Relaxed structures from a DFT study of the aqueous cleavage of the Si-O bond of Si(OH)2F-OSi(OH)3 (a cluster model of SiO2) by H2SO4; 3 further explicit waters, its parts already together

They can include metastable forms and fragments. Learned potentials proposed many of the starting structures.

The reactants' complex (1 F, 13 H, 13 O, 1 S and 2 Si atoms, singlet), relaxed in B3LYP-D4 in a continuum of water:
30
pbc="F F F"
O 1.414 -0.415 3.45
Si 0.759 -0.585 1.971
O 1.985 -0.426 0.891
O 0.086 -2.05 1.801
O -0.338 0.594 1.691
Si -1.639 1.14 0.908
O -3.004 0.345 1.263
O -1.42 1.148 -0.704
F -1.875 2.636 1.426
O -2.017 -1.985 0.073
S -1.993 -2.205 -1.383
O -2.908 -3.219 -1.848
O -0.619 -2.4 -1.867
O -2.529 -0.859 -2.033
O 2.639 2.113 0.276
O 1.48 -0.925 -1.619
O 0.951 1.589 -1.792
H 0.846 -0.444 4.235
H 2.328 0.496 0.736
H -0.653 -2.146 1.153
H 1.595 1.935 -1.122
H -2.103 -0.057 -1.602
H 2.348 2.775 0.924
H -3.008 -0.589 0.97
H 3.569 2.323 0.094
H -0.538 1.385 -1.114
H 1.257 0.043 -1.851
H 0.631 -1.478 -1.702
H 1.721 -0.879 -0.637
H 1.036 2.138 -2.587

The products' complex (1 F, 13 H, 13 O, 1 S and 2 Si atoms, singlet), relaxed in B3LYP-D4 in a continuum of water:
30
pbc="F F F"
O -1.145 3.304 -2.796
Si -0.543 2.35 -1.624
O -1.571 2.468 -0.339
O 0.975 2.828 -1.297
O -0.516 0.761 -2.004
Si 1.783 -1.679 -0.472
O 0.404 -2.457 -0.16
O 1.68 -0.728 -1.758
F 2.967 -2.71 -0.775
O 0.492 -0.159 2.285
S 1.821 0.278 1.823
O 1.751 1.453 0.974
O 2.795 0.342 2.883
O 2.348 -0.916 0.889
O -1.818 0.384 1.21
O -1.942 -1.194 -0.795
O -0.205 -2.89 2.336
H -0.613 3.507 -3.581
H -1.832 3.338 0.004
H 1.411 2.349 -0.559
H 0.187 -2.727 0.79
H 0.882 -0.147 -1.891
H -1.189 -1.819 -0.67
H -0.912 0.202 1.623
H -1.958 -0.321 0.477
H -1.746 1.258 0.708
H -2.722 -1.717 -1.037
H -1.208 0.123 -1.699
H 0.385 -3.49 2.819
H 0.038 -1.99 2.635

An intermediate (1 F, 13 H, 13 O, 1 S and 2 Si atoms, singlet), relaxed in B3LYP-D4 in a continuum of water:
30
pbc="F F F"
O 2.134 0.81 -1.328
Si 1.053 0.293 -2.479
O 1.494 0.809 -3.964
O 1.063 -1.322 -2.641
O -0.359 0.969 -2.052
Si -1.532 0.85 -0.892
O -2.862 -0.093 -1.089
O -1.178 1.569 0.621
F -2.33 2.224 -1.413
O 0.397 -2.801 -0.354
S -0.667 -2.032 0.287
O -2.014 -2.498 -0.046
O -0.468 -1.995 1.771
O -0.518 -0.593 -0.181
O 1.485 1.426 1.118
O 1.832 -0.625 2.538
O -1.471 0.127 2.744
H 3.07 0.575 -1.432
H 1.491 1.76 -4.148
H 0.89 -1.887 -1.856
H -2.411 0.023 2.984
H -1.107 -0.791 2.421
H 0.498 1.547 1.03
H -2.775 -1.028 -0.812
H 1.644 0.573 1.711
H -1.524 2.472 0.714
H 1.81 1.205 0.184
H 1.106 -1.246 2.303
H 2.657 -1.085 2.316
H -1.411 0.764 1.944

An intermediate (1 F, 13 H, 13 O, 1 S and 2 Si atoms, singlet), relaxed in B3LYP-D4 in a continuum of water:
30
pbc="F F F"
O 0.935 -0.343 -2.482
Si -0.549 0.059 -1.906
O -0.615 1.648 -1.631
O -1.64 -0.447 -2.992
O -0.743 -0.723 -0.431
Si -2.301 -0.604 0.784
O -1.762 -2.063 1.315
O -3.122 -0.336 -0.623
F -3.654 -0.549 1.761
O -1.659 0.792 1.475
S -0.291 1.357 2.021
O 0.49 0.217 2.495
O 0.339 2.021 0.866
O -0.667 2.284 3.065
O 3.016 1.877 0.338
O 3.005 -0.358 -0.794
O 1.391 -1.657 0.762
H 1.025 -1.126 -3.05
H -0.292 1.94 -0.743
H -2.542 -0.521 -2.628
H 1.477 -2.57 1.08
H 2.062 2.011 0.559
H 3.258 2.611 -0.248
H -2.272 -2.438 2.049
H 3.055 0.598 -0.349
H -4.063 -0.129 -0.521
H 0.046 -1.228 -0.049
H 2.347 -0.286 -1.544
H 2.523 -0.951 -0.127
H 1.203 -1.087 1.547

A reactant or product on its own (1 F, 3 H, 6 O, 1 S and 1 Si atoms, singlet), relaxed in B3LYP-D4 in a continuum of water:
12
pbc="F F F"
O 0.4 -1.532 1.432
S -0.06 -0.198 1.631
O -1.017 0.106 2.641
O 1.237 0.665 1.83
O -0.637 0.366 0.288
Si -0.301 0.029 -1.324
O 1.273 -0.073 -1.605
O -0.949 -1.358 -1.794
F -0.979 1.286 -2.027
H 1.044 1.599 2.055
H 1.887 0.654 -1.419
H -1.898 -1.544 -1.708
